Relaxed structures from a DFT study of an adlayer of C6H6 on Si-terminated Mo3Si(110)

They can include metastable forms and reference structures, such as a clean host or a free molecule. Learned potentials proposed many of the starting structures, and made any amorphous part.

A slab (C24H24Mo72Si36), relaxed in rev-vdW-DF2 with the first 48 atoms held:
156
Lattice="14.6733 0 0 -4.8911 13.8341 0 0 0 27.5" pbc="T T F"
Si 7.337 0 6
Si 3.261 1.153 6
Si -0.815 2.306 6
Si 9.782 3.459 6
Si 5.706 4.611 6
Si 1.63 5.764 6
Si -2.446 6.917 6
Si 8.152 8.07 6
Si 4.076 9.223 6
Si 0 10.376 6
Si -4.076 11.528 6
Si 6.522 12.681 6
Mo 0.815 0.288 6.865
Mo 9.782 0.865 6.865
Mo 7.337 2.594 6.865
Mo 1.63 3.17 6.865
Mo -0.815 4.9 6.865
Mo 8.152 5.476 6.865
Mo 5.706 7.205 6.865
Mo 0 7.782 6.865
Mo -2.446 9.511 6.865
Mo 6.521 10.087 6.865
Mo 4.076 11.817 6.865
Mo -1.63 12.393 6.865
Mo 5.299 0.576 7.729
Mo 12.635 0.576 7.729
Mo 4.484 2.882 7.729
Mo 11.82 2.882 7.729
Mo 3.668 5.188 7.729
Mo 11.005 5.188 7.729
Mo 2.853 7.493 7.729
Mo 10.19 7.493 7.729
Mo 2.038 9.799 7.729
Mo 9.375 9.799 7.729
Mo 1.223 12.105 7.729
Mo 8.559 12.105 7.729
Mo 8.152 0.288 8.594
Mo 2.446 0.865 8.594
Mo 0 2.594 8.594
Mo 8.967 3.17 8.594
Mo 6.522 4.9 8.594
Mo 0.815 5.476 8.594
Mo -1.63 7.205 8.594
Mo 7.337 7.782 8.594
Mo 4.891 9.511 8.594
Mo -0.815 10.087 8.594
Mo -3.261 11.817 8.594
Mo 5.706 12.393 8.594
Si 0.017 0.008 9.436
Si 10.585 1.15 9.442
Si 6.539 2.311 9.436
Si 2.435 3.454 9.439
Si -1.614 4.618 9.436
Si 8.957 5.76 9.44
Si 4.909 6.923 9.437
Si 0.802 8.066 9.437
Si -3.243 9.227 9.437
Si 7.321 10.37 9.437
Si 3.279 11.535 9.436
Si -0.826 12.678 9.438
Mo 4.173 1.476 10.316
Mo 12.946 1.982 10.324
Mo 10.694 3.782 10.318
Mo 4.793 4.289 10.324
Mo 2.546 6.086 10.309
Mo 11.316 6.595 10.326
Mo 9.066 8.391 10.311
Mo 3.169 8.9 10.322
Mo 0.913 10.7 10.312
Mo 9.687 11.205 10.313
Mo 7.435 13.007 10.309
Mo 1.535 13.51 10.326
Mo 1.224 1.731 11.161
Mo 8.563 1.727 11.163
Mo 0.415 4.037 11.155
Mo 7.747 4.037 11.159
Mo -0.401 6.344 11.161
Mo 6.934 6.341 11.156
Mo -1.22 8.648 11.162
Mo 6.12 8.648 11.163
Mo -2.032 10.955 11.161
Mo 5.305 10.953 11.165
Mo -2.85 13.257 11.158
Mo 4.488 13.259 11.16
Mo 11.344 1.407 12.138
Mo 5.789 2.045 12.099
Mo 3.184 3.726 12.137
Mo 12.314 4.354 12.099
Mo 9.707 6.034 12.135
Mo 4.144 6.65 12.108
Mo 1.562 8.335 12.115
Mo 10.665 8.959 12.108
Mo 8.091 10.641 12.114
Mo 2.521 11.264 12.101
Mo -0.07 12.94 12.13
Mo 9.036 13.569 12.107
Si 3.341 1.179 12.672
Si 13.783 2.284 12.689
Si 9.866 3.489 12.675
Si 5.632 4.581 12.689
Si 1.707 5.8 12.675
Si 12.155 6.889 12.696
Si 8.227 8.106 12.678
Si 4.003 9.195 12.696
Si 0.08 10.397 12.679
Si 10.527 11.504 12.681
Si 6.607 12.7 12.675
Si 2.37 13.803 12.698
H 9.353 0.976 15.036
H 1.207 2.7 15.016
H 7.947 4.85 15.033
H 6.271 6.679 15.241
C 10.295 0.565 15.405
C 1.676 3.612 15.393
H -0.164 4.75 15.363
C 8.253 5.83 15.408
H 4.682 12.359 15.408
H 11.284 2.483 15.495
H 3.651 2.739 15.508
C 7.309 6.856 15.531
C 0.906 4.766 15.587
H 10.325 5.267 15.649
C 5.527 13.02 15.617
H 2.151 0.181 15.732
C 11.38 1.408 15.658
C 3.048 3.637 15.657
C 9.586 6.065 15.75
H -2.852 9.705 15.735
H -4.037 11.892 15.712
C -2.945 11.864 15.749
H 4.646 0.113 15.807
H -0.365 9.638 15.847
C -2.28 10.635 15.774
C -0.886 10.598 15.824
C -0.155 11.791 15.84
C -0.82 13.019 15.802
C -2.217 13.056 15.762
H 0.936 11.762 15.866
C 1.511 5.938 16.043
C 7.702 8.112 15.996
C 12.586 0.875 16.127
C 3.651 4.813 16.118
H 6.964 8.913 16.079
C 6.73 12.492 16.087
H 0.912 6.841 16.183
C 9.976 7.323 16.221
H 6.828 11.416 16.248
H 13.433 1.536 16.323
H 4.724 4.83 16.322
C 2.885 5.962 16.309
C 9.037 8.345 16.345
C 7.814 13.338 16.344
H 11.02 7.501 16.49
H 3.357 6.882 16.659
H 9.343 9.329 16.708
H 8.753 12.925 16.718

A slab (C24H24Mo72Si36), relaxed in rev-vdW-DF2 with the first 48 atoms held:
156
Lattice="14.6733 0 0 -4.8911 13.8341 0 0 0 27.5" pbc="T T F"
Si 7.337 0 6
Si 3.261 1.153 6
Si -0.815 2.306 6
Si 9.782 3.459 6
Si 5.706 4.611 6
Si 1.63 5.764 6
Si -2.446 6.917 6
Si 8.152 8.07 6
Si 4.076 9.223 6
Si 0 10.376 6
Si -4.076 11.528 6
Si 6.522 12.681 6
Mo 0.815 0.288 6.865
Mo 9.782 0.865 6.865
Mo 7.337 2.594 6.865
Mo 1.63 3.17 6.865
Mo -0.815 4.9 6.865
Mo 8.152 5.476 6.865
Mo 5.706 7.205 6.865
Mo 0 7.782 6.865
Mo -2.446 9.511 6.865
Mo 6.521 10.087 6.865
Mo 4.076 11.817 6.865
Mo -1.63 12.393 6.865
Mo 5.299 0.576 7.729
Mo 12.635 0.576 7.729
Mo 4.484 2.882 7.729
Mo 11.82 2.882 7.729
Mo 3.668 5.188 7.729
Mo 11.005 5.188 7.729
Mo 2.853 7.493 7.729
Mo 10.19 7.493 7.729
Mo 2.038 9.799 7.729
Mo 9.375 9.799 7.729
Mo 1.223 12.105 7.729
Mo 8.559 12.105 7.729
Mo 8.152 0.288 8.594
Mo 2.446 0.865 8.594
Mo 0 2.594 8.594
Mo 8.967 3.17 8.594
Mo 6.522 4.9 8.594
Mo 0.815 5.476 8.594
Mo -1.63 7.205 8.594
Mo 7.337 7.782 8.594
Mo 4.891 9.511 8.594
Mo -0.815 10.087 8.594
Mo -3.261 11.817 8.594
Mo 5.706 12.393 8.594
Si 0.019 0.004 9.436
Si 10.581 1.147 9.437
Si 6.538 2.311 9.437
Si 2.434 3.454 9.437
Si -1.613 4.619 9.437
Si 8.955 5.762 9.441
Si 4.909 6.922 9.435
Si 0.802 8.065 9.436
Si -3.244 9.228 9.436
Si 7.326 10.371 9.441
Si 3.279 11.536 9.437
Si -0.826 12.679 9.44
Mo 4.174 1.474 10.316
Mo 12.948 1.983 10.311
Mo 10.695 3.785 10.31
Mo 4.794 4.288 10.326
Mo 2.544 6.086 10.314
Mo 11.316 6.593 10.325
Mo 9.063 8.393 10.317
Mo 3.167 8.902 10.321
Mo 0.914 10.703 10.309
Mo 9.685 11.206 10.325
Mo 7.436 13.002 10.31
Mo 1.535 13.51 10.326
Mo 1.226 1.732 11.16
Mo 8.566 1.733 11.162
Mo 0.413 4.035 11.16
Mo 7.749 4.039 11.157
Mo -0.405 6.34 11.162
Mo 6.929 6.34 11.162
Mo -1.216 8.647 11.159
Mo 6.115 8.649 11.162
Mo -2.031 10.956 11.154
Mo 5.305 10.953 11.159
Mo -2.85 13.258 11.163
Mo 4.489 13.259 11.163
Mo 11.353 1.42 12.111
Mo 5.787 2.046 12.102
Mo 3.186 3.724 12.127
Mo 12.295 4.345 12.107
Mo 9.712 6.019 12.137
Mo 4.15 6.658 12.104
Mo 1.559 8.333 12.113
Mo 10.684 8.966 12.098
Mo 8.077 10.647 12.138
Mo 2.511 11.265 12.108
Mo -0.07 12.936 12.14
Mo 9.034 13.571 12.106
Si 3.342 1.183 12.674
Si 13.788 2.28 12.68
Si 9.864 3.477 12.677
Si 5.629 4.583 12.695
Si 1.706 5.799 12.678
Si 12.153 6.893 12.694
Si 8.236 8.1 12.673
Si 3.999 9.199 12.692
Si 0.08 10.394 12.672
Si 10.526 11.5 12.691
Si 6.598 12.721 12.677
Si 2.373 13.812 12.694
H 7.663 5.888 15.016
H 6.271 9.632 15
H -2.041 12.761 15.06
H 7.503 3.42 15.279
H -2.204 10.291 15.324
C 8.52 5.324 15.393
C 6.699 10.559 15.388
H 4.814 11.618 15.358
C -1.172 12.191 15.399
H 5.006 0.089 15.536
C 8.427 3.936 15.547
H 8.705 9.766 15.51
H 9.783 7.066 15.593
C -1.265 10.802 15.551
C 5.879 11.676 15.595
H 13.573 2.196 15.747
H -0.799 4.666 15.708
C 9.708 5.983 15.715
C 8.065 10.636 15.67
C 0.036 12.841 15.662
H 0.886 0.697 15.824
C 1.019 1.782 15.828
C -0.095 2.623 15.778
C 2.474 3.716 15.844
C 0.073 4.011 15.767
C 1.357 4.557 15.802
H 1.492 5.641 15.798
H 3.176 1.675 15.906
C 2.303 2.329 15.861
H 3.479 4.144 15.865
C 9.521 3.213 16.024
C -0.15 10.07 15.964
H 9.449 2.129 16.134
H -0.221 8.985 16.068
C 1.15 12.105 16.081
C 6.428 12.861 16.088
C 10.802 5.257 16.199
C 1.058 10.723 16.231
C 8.613 11.826 16.163
H 5.79 13.733 16.244
H 2.095 12.616 16.279
C 10.709 3.875 16.355
H 9.681 11.883 16.382
C 7.795 12.934 16.375
H 11.728 5.777 16.454
H 1.931 10.147 16.545
H 11.563 3.309 16.734
H 13.112 0.026 16.767

A slab (C24H24Mo72Si36), relaxed in rev-vdW-DF2 with the first 48 atoms held:
156
Lattice="14.6733 0 0 -4.8911 13.8341 0 0 0 27.5" pbc="T T F"
Si 7.337 0 6
Si 3.261 1.153 6
Si -0.815 2.306 6
Si 9.782 3.459 6
Si 5.706 4.611 6
Si 1.63 5.764 6
Si -2.446 6.917 6
Si 8.152 8.07 6
Si 4.076 9.223 6
Si 0 10.376 6
Si -4.076 11.528 6
Si 6.522 12.681 6
Mo 0.815 0.288 6.865
Mo 9.782 0.865 6.865
Mo 7.337 2.594 6.865
Mo 1.63 3.17 6.865
Mo -0.815 4.9 6.865
Mo 8.152 5.476 6.865
Mo 5.706 7.205 6.865
Mo 0 7.782 6.865
Mo -2.446 9.511 6.865
Mo 6.521 10.087 6.865
Mo 4.076 11.817 6.865
Mo -1.63 12.393 6.865
Mo 5.299 0.576 7.729
Mo 12.635 0.576 7.729
Mo 4.484 2.882 7.729
Mo 11.82 2.882 7.729
Mo 3.668 5.188 7.729
Mo 11.005 5.188 7.729
Mo 2.853 7.493 7.729
Mo 10.19 7.493 7.729
Mo 2.038 9.799 7.729
Mo 9.375 9.799 7.729
Mo 1.223 12.105 7.729
Mo 8.559 12.105 7.729
Mo 8.152 0.288 8.594
Mo 2.446 0.865 8.594
Mo 0 2.594 8.594
Mo 8.967 3.17 8.594
Mo 6.522 4.9 8.594
Mo 0.815 5.476 8.594
Mo -1.63 7.205 8.594
Mo 7.337 7.782 8.594
Mo 4.891 9.511 8.594
Mo -0.815 10.087 8.594
Mo -3.261 11.817 8.594
Mo 5.706 12.393 8.594
Si 0.015 0.004 9.44
Si 10.579 1.146 9.437
Si 6.536 2.31 9.437
Si 2.428 3.452 9.437
Si -1.614 4.617 9.437
Si 8.949 5.76 9.438
Si 4.905 6.921 9.436
Si 0.797 8.064 9.436
Si -3.249 9.228 9.441
Si 7.321 10.37 9.439
Si 3.275 11.534 9.437
Si -0.831 12.676 9.437
Mo 4.174 1.476 10.319
Mo 12.945 1.981 10.31
Mo 10.693 3.783 10.314
Mo 4.794 4.287 10.312
Mo 2.538 6.087 10.321
Mo 11.314 6.596 10.312
Mo 9.065 8.393 10.326
Mo 3.162 8.9 10.311
Mo 0.911 10.698 10.323
Mo 9.685 11.204 10.32
Mo 7.435 13.005 10.318
Mo 1.534 13.513 10.321
Mo 1.22 1.727 11.163
Mo 8.555 1.729 11.162
Mo 0.405 4.035 11.163
Mo 7.738 4.033 11.162
Mo -0.412 6.34 11.164
Mo 6.925 6.339 11.161
Mo -1.226 8.646 11.158
Mo 6.111 8.645 11.158
Mo -2.039 10.95 11.163
Mo 5.296 10.951 11.164
Mo -2.855 13.258 11.161
Mo 4.482 13.257 11.163
Mo 11.339 1.419 12.104
Mo 5.77 2.045 12.125
Mo 3.191 3.722 12.102
Mo 12.293 4.345 12.117
Mo 9.717 6.027 12.11
Mo 4.146 6.653 12.111
Mo 1.564 8.334 12.107
Mo 10.672 8.953 12.14
Mo 8.069 10.637 12.111
Mo 2.522 11.263 12.114
Mo -0.077 12.944 12.109
Mo 9.032 13.575 12.128
Si 3.333 1.181 12.689
Si 13.777 2.287 12.676
Si 9.854 3.483 12.679
Si 5.627 4.588 12.684
Si 1.705 5.791 12.695
Si 12.153 6.88 12.679
Si 8.227 8.093 12.688
Si 4.001 9.189 12.68
Si 0.079 10.401 12.693
Si 10.514 11.501 12.677
Si 6.594 12.718 12.683
Si 2.366 13.805 12.689
H -2.083 10.049 14.96
H -0.575 8.097 15.277
C -2.476 9.121 15.384
H 9.357 2.978 15.643
H 8.715 5.381 15.559
C -1.627 8.023 15.563
H 10.188 9.882 15.59
C 8.308 3.267 15.736
C 7.949 4.616 15.703
H 6.937 8.527 15.675
C 10.848 9.023 15.731
H 7.919 10.809 15.72
H -3.415 12.359 15.745
H 8.863 13.046 15.722
H 3.262 0.247 15.832
C 2.213 0.554 15.822
C 14.202 1.326 15.81
H 13.152 1.628 15.808
C 6.607 4.984 15.828
H 6.324 6.039 15.797
H 4.468 8.23 15.82
C 4.9 9.233 15.833
C 6.285 9.399 15.761
C 6.836 10.681 15.781
C -3.682 13.418 15.773
C 9.649 13.804 15.762
H 7.604 1.229 15.885
C 1.875 1.909 15.856
C 0.533 2.296 15.852
C 7.324 2.285 15.874
H 2.66 2.669 15.881
H 0.271 3.356 15.873
C 4.065 10.352 15.918
C 4.616 11.635 15.939
C 6.001 11.8 15.875
H 6.43 12.804 15.898
C 5.982 2.652 15.997
C 5.625 4.002 15.983
H 2.981 10.221 15.961
H 3.963 12.508 15.998
H 5.214 1.883 16.101
H 4.576 4.294 16.072
C -2.13 6.832 16.089
H -1.468 5.973 16.221
C 10.347 7.83 16.265
C 11.193 6.737 16.443
H 9.293 7.76 16.543
H 10.804 5.806 16.86

A slab (C24H24Mo72Si36), relaxed in rev-vdW-DF2 with the first 48 atoms held:
156
Lattice="14.6733 0 0 -4.8911 13.8341 0 0 0 27.5" pbc="T T F"
Si 7.337 0 6
Si 3.261 1.153 6
Si -0.815 2.306 6
Si 9.782 3.459 6
Si 5.706 4.611 6
Si 1.63 5.764 6
Si -2.446 6.917 6
Si 8.152 8.07 6
Si 4.076 9.223 6
Si 0 10.376 6
Si -4.076 11.528 6
Si 6.522 12.681 6
Mo 0.815 0.288 6.865
Mo 9.782 0.865 6.865
Mo 7.337 2.594 6.865
Mo 1.63 3.17 6.865
Mo -0.815 4.9 6.865
Mo 8.152 5.476 6.865
Mo 5.706 7.205 6.865
Mo 0 7.782 6.865
Mo -2.446 9.511 6.865
Mo 6.521 10.087 6.865
Mo 4.076 11.817 6.865
Mo -1.63 12.393 6.865
Mo 5.299 0.576 7.729
Mo 12.635 0.576 7.729
Mo 4.484 2.882 7.729
Mo 11.82 2.882 7.729
Mo 3.668 5.188 7.729
Mo 11.005 5.188 7.729
Mo 2.853 7.493 7.729
Mo 10.19 7.493 7.729
Mo 2.038 9.799 7.729
Mo 9.375 9.799 7.729
Mo 1.223 12.105 7.729
Mo 8.559 12.105 7.729
Mo 8.152 0.288 8.594
Mo 2.446 0.865 8.594
Mo 0 2.594 8.594
Mo 8.967 3.17 8.594
Mo 6.522 4.9 8.594
Mo 0.815 5.476 8.594
Mo -1.63 7.205 8.594
Mo 7.337 7.782 8.594
Mo 4.891 9.511 8.594
Mo -0.815 10.087 8.594
Mo -3.261 11.817 8.594
Mo 5.706 12.393 8.594
Si 0.014 0.004 9.434
Si 10.583 1.148 9.435
Si 6.54 2.312 9.437
Si 2.431 3.456 9.436
Si -1.615 4.618 9.437
Si 8.954 5.759 9.441
Si 4.905 6.923 9.437
Si 0.798 8.066 9.438
Si -3.244 9.227 9.438
Si 7.323 10.37 9.436
Si 3.273 11.533 9.441
Si -0.829 12.674 9.437
Mo 4.174 1.478 10.304
Mo 12.948 1.982 10.32
Mo 10.692 3.784 10.317
Mo 4.795 4.29 10.32
Mo 2.541 6.089 10.322
Mo 11.311 6.594 10.322
Mo 9.064 8.389 10.313
Mo 3.164 8.904 10.313
Mo 0.917 10.699 10.322
Mo 9.688 11.205 10.322
Mo 7.433 13.004 10.321
Mo 1.536 13.509 10.316
Mo 1.224 1.731 11.157
Mo 8.561 1.73 11.16
Mo 0.41 4.036 11.164
Mo 7.744 4.037 11.161
Mo -0.409 6.341 11.162
Mo 6.931 6.341 11.157
Mo -1.223 8.646 11.16
Mo 6.114 8.647 11.163
Mo -2.037 10.952 11.161
Mo 5.297 10.953 11.157
Mo -2.854 13.257 11.157
Mo 4.485 13.257 11.16
Mo 11.343 1.411 12.111
Mo 5.76 2.042 12.111
Mo 3.186 3.717 12.111
Mo 12.306 4.349 12.104
Mo 9.701 6.027 12.14
Mo 4.15 6.654 12.112
Mo 1.566 8.339 12.112
Mo 10.661 8.956 12.111
Mo 8.078 10.639 12.112
Mo 2.526 11.268 12.144
Mo -0.079 12.948 12.107
Mo 9.046 13.573 12.107
Si 3.333 1.178 12.666
Si 13.784 2.277 12.692
Si 9.865 3.476 12.679
Si 5.628 4.585 12.69
Si 1.709 5.796 12.693
Si 12.143 6.883 12.685
Si 8.225 8.104 12.682
Si 4.003 9.188 12.68
Si 0.083 10.411 12.685
Si 10.521 11.501 12.694
Si 6.6 12.706 12.691
Si 2.36 13.82 12.674
H -2.055 9.74 14.636
H -0.682 7.675 14.801
H 4.319 12.442 14.912
H 7.909 4.826 14.955
H 6.366 6.748 15.278
H 5.786 10.48 15.321
C 3.893 11.518 15.312
C 8.291 5.769 15.353
H 1.883 12.299 15.405
H 1.381 1.948 15.453
H 10.323 5.056 15.532
C 7.422 6.851 15.542
H -2.881 13.376 15.47
C -1.731 9.379 15.617
C 4.72 10.414 15.551
C 2.526 11.435 15.586
C 2.768 0.303 15.67
C 2.414 1.658 15.658
C 9.646 5.901 15.67
C -0.971 8.211 15.711
C 3.385 2.635 15.89
H 3.112 3.692 15.868
H -0.529 12.704 15.93
C -0.8 13.763 15.92
C 7.911 8.057 16.047
C 5.061 0.908 16.149
C 4.709 2.259 16.132
C 4.176 9.235 16.062
C 1.982 10.253 16.102
C 10.133 7.112 16.175
H 4.817 8.371 16.249
H 7.237 8.902 16.196
H 6.096 0.619 16.339
H 5.471 3.023 16.303
C 2.806 9.155 16.337
H 0.913 10.188 16.312
H 11.192 7.216 16.418
C 9.267 8.187 16.361
H 2.38 8.231 16.73
H 9.651 9.133 16.747
H -2.678 10.992 16.698
C -2.083 10.078 16.773
H 0.007 6.813 17.034
C -0.578 7.733 16.962
C -1.678 9.607 18.024
C -0.93 8.432 18.119
H -1.95 10.155 18.928
H -0.62 8.061 19.097

A slab (C30H30Mo72Si36), relaxed in rev-vdW-DF2 with the first 48 atoms held:
168
Lattice="14.6733 0 0 -4.8911 13.8341 0 0 0 27.5" pbc="T T F"
Si 7.337 0 6
Si 3.261 1.153 6
Si -0.815 2.306 6
Si 9.782 3.459 6
Si 5.706 4.611 6
Si 1.63 5.764 6
Si -2.446 6.917 6
Si 8.152 8.07 6
Si 4.076 9.223 6
Si 0 10.376 6
Si -4.076 11.528 6
Si 6.522 12.681 6
Mo 0.815 0.288 6.865
Mo 9.782 0.865 6.865
Mo 7.337 2.594 6.865
Mo 1.63 3.17 6.865
Mo -0.815 4.9 6.865
Mo 8.152 5.476 6.865
Mo 5.706 7.205 6.865
Mo 0 7.782 6.865
Mo -2.446 9.511 6.865
Mo 6.521 10.087 6.865
Mo 4.076 11.817 6.865
Mo -1.63 12.393 6.865
Mo 5.299 0.576 7.729
Mo 12.635 0.576 7.729
Mo 4.484 2.882 7.729
Mo 11.82 2.882 7.729
Mo 3.668 5.188 7.729
Mo 11.005 5.188 7.729
Mo 2.853 7.493 7.729
Mo 10.19 7.493 7.729
Mo 2.038 9.799 7.729
Mo 9.375 9.799 7.729
Mo 1.223 12.105 7.729
Mo 8.559 12.105 7.729
Mo 8.152 0.288 8.594
Mo 2.446 0.865 8.594
Mo 0 2.594 8.594
Mo 8.967 3.17 8.594
Mo 6.522 4.9 8.594
Mo 0.815 5.476 8.594
Mo -1.63 7.205 8.594
Mo 7.337 7.782 8.594
Mo 4.891 9.511 8.594
Mo -0.815 10.087 8.594
Mo -3.261 11.817 8.594
Mo 5.706 12.393 8.594
Si 0.018 0.006 9.436
Si 10.584 1.148 9.437
Si 6.538 2.314 9.436
Si 2.433 3.455 9.439
Si -1.613 4.617 9.436
Si 8.955 5.759 9.44
Si 4.907 6.922 9.437
Si 0.803 8.065 9.443
Si -3.244 9.228 9.437
Si 7.324 10.37 9.436
Si 3.28 11.533 9.438
Si -0.831 12.676 9.437
Mo 4.174 1.477 10.313
Mo 12.946 1.981 10.319
Mo 10.695 3.782 10.314
Mo 4.794 4.288 10.326
Mo 2.541 6.089 10.316
Mo 11.316 6.595 10.325
Mo 9.066 8.39 10.316
Mo 3.162 8.899 10.322
Mo 0.914 10.696 10.308
Mo 9.69 11.205 10.322
Mo 7.434 13.005 10.311
Mo 1.535 13.51 10.314
Mo 1.226 1.731 11.161
Mo 8.563 1.728 11.159
Mo 0.41 4.034 11.16
Mo 7.747 4.036 11.165
Mo -0.408 6.342 11.163
Mo 6.933 6.341 11.162
Mo -1.22 8.647 11.159
Mo 6.115 8.648 11.158
Mo -2.032 10.954 11.164
Mo 5.302 10.953 11.162
Mo -2.85 13.259 11.163
Mo 4.491 13.261 11.163
Mo 11.351 1.413 12.129
Mo 5.782 2.038 12.105
Mo 3.189 3.716 12.127
Mo 12.306 4.348 12.102
Mo 9.711 6.029 12.131
Mo 4.153 6.659 12.104
Mo 1.555 8.339 12.142
Mo 10.674 8.961 12.107
Mo 8.083 10.642 12.114
Mo 2.51 11.266 12.107
Mo -0.063 12.947 12.116
Mo 9.039 13.571 12.098
Si 3.342 1.173 12.679
Si 13.787 2.278 12.691
Si 9.867 3.482 12.671
Si 5.631 4.578 12.693
Si 1.714 5.789 12.673
Si 12.148 6.888 12.698
Si 8.232 8.108 12.679
Si 3.995 9.202 12.685
Si 0.078 10.416 12.675
Si 10.524 11.503 12.696
Si 6.603 12.702 12.682
Si 2.375 13.809 12.681
H 5.785 7.152 14.475
H -0.137 7.273 14.825
H -1.687 9.19 15.13
H 6.285 9.453 15.238
C 0.23 8.199 15.277
H 8.022 5.997 15.495
C 5.594 7.43 15.517
H 2.256 7.48 15.534
C -0.647 9.28 15.453
H 9.616 4.098 15.649
C 9.226 1.036 15.749
H 8.561 1.901 15.689
C 1.564 8.314 15.671
H 2.714 13.442 15.698
C 3.797 13.581 15.747
H 0.425 0.564 15.816
H 2.891 0.877 15.79
C 10.611 1.214 15.814
C 0.846 1.572 15.84
C 2.23 1.747 15.816
H 11.034 2.22 15.813
C 2.772 3.036 15.829
H 3.856 3.17 15.803
C 9.058 6.175 15.791
H 4.221 11.462 15.764
C 4.641 12.469 15.798
C 11.454 0.104 15.885
H 12.537 0.24 15.93
H 13.592 2.549 15.902
C 0.003 2.686 15.879
C 0.542 3.974 15.896
C 1.928 4.148 15.872
H -0.117 4.845 15.92
C 9.956 5.109 15.881
H 2.353 5.154 15.892
H 6.69 11.783 15.912
C 6.024 12.648 15.87
H 8.777 8.301 16.046
C 5.887 8.725 15.952
C -0.187 10.465 16.027
H 4.854 5.478 16.058
C 9.483 7.47 16.106
H -0.87 11.308 16.156
H 11.979 4.499 16.341
C 11.278 5.334 16.271
C 2.021 9.502 16.252
C 5.075 6.49 16.409
C 1.149 10.575 16.429
C 10.802 7.695 16.496
C 11.702 6.628 16.577
H 3.063 9.577 16.569
H 11.132 8.706 16.747
H -1.94 6.809 16.887
H 1.507 11.5 16.885
C 5.675 9.073 17.288
H 5.91 10.081 17.637
C 4.849 6.842 17.741
C 5.154 8.133 18.18
H 4.438 6.11 18.439
H 4.983 8.408 19.222
